Relaxed structures: Sr2SbF

The amount of O in Sr2SbF was varied, by putting it in place of one F atom in cells of 32 and 16 atoms. In each cell the atoms and the lattice relaxed.

O substituting for F in Sr2SbF (P4/mmm), 12.5% O, relaxed in PBEsol (Quantum ESPRESSO):
{"group": "I4/mmm", "cell": {"a": 10.281, "c": 17.217}, "sites": [["F", "2b", 0, 0, 0.5], ["F", "4c", 0, 0.5, 0], ["F", "4d", 0, 0.5, 0.25], ["F", "4e", 0, 0, 0.2482], ["O", "2a", 0, 0, 0], ["Sb", "16m", 0.248, 0.248, 0.374], ["Sr", "8i", 0, 0.2342, 0], ["Sr", "8j", 0, 0.2554, 0.5], ["Sr", "16n", 0, 0.2498, 0.2486]]}

O substituting for F in Sr2SbF (P4/mmm), 25% O, relaxed in PBEsol (Quantum ESPRESSO):
{"group": "I4/mmm", "cell": {"a": 10.309, "c": 8.549}, "sites": [["F", "2b", 0, 0, 0.5], ["F", "4c", 0, 0.5, 0], ["O", "2a", 0, 0, 0], ["Sb", "8f", 0.25, 0.25, 0.25], ["Sr", "8i", 0, 0.2331, 0], ["Sr", "8j", 0, 0.2562, 0.5]]}
